Relaxed structures from a DFT study of gaseous Se(OH); name: hydroxoselenium

They can include metastable forms and fragments. An ion may have rearranged or come apart. Learned potentials proposed many of the starting structures.

The neutral form of Se(OH) (1 H, 1 O and 1 Se atoms, doublet), relaxed in ωB97X-D3(BJ):
3
pbc="F F F"
Se 1.15 -0.489 -0.417
O -0.556 -0.136 -0.087
H -0.594 0.625 0.504

The cation of Se(OH) (1 H, 1 O and 1 Se atoms, charge +1, triplet), relaxed in ωB97X-D3(BJ):
3
pbc="F F F"
Se 0.546 1.135 0.373
O -0.312 -0.113 -0.364
H -0.234 -1.022 -0.009

The anion of Se(OH) (1 H, 1 O and 1 Se atoms, charge -1, singlet), relaxed in ωB97X-D3(BJ):
3
pbc="F F F"
Se 1.211 -0.455 -0.452
O -0.622 -0.16 -0.056
H -0.589 0.615 0.508
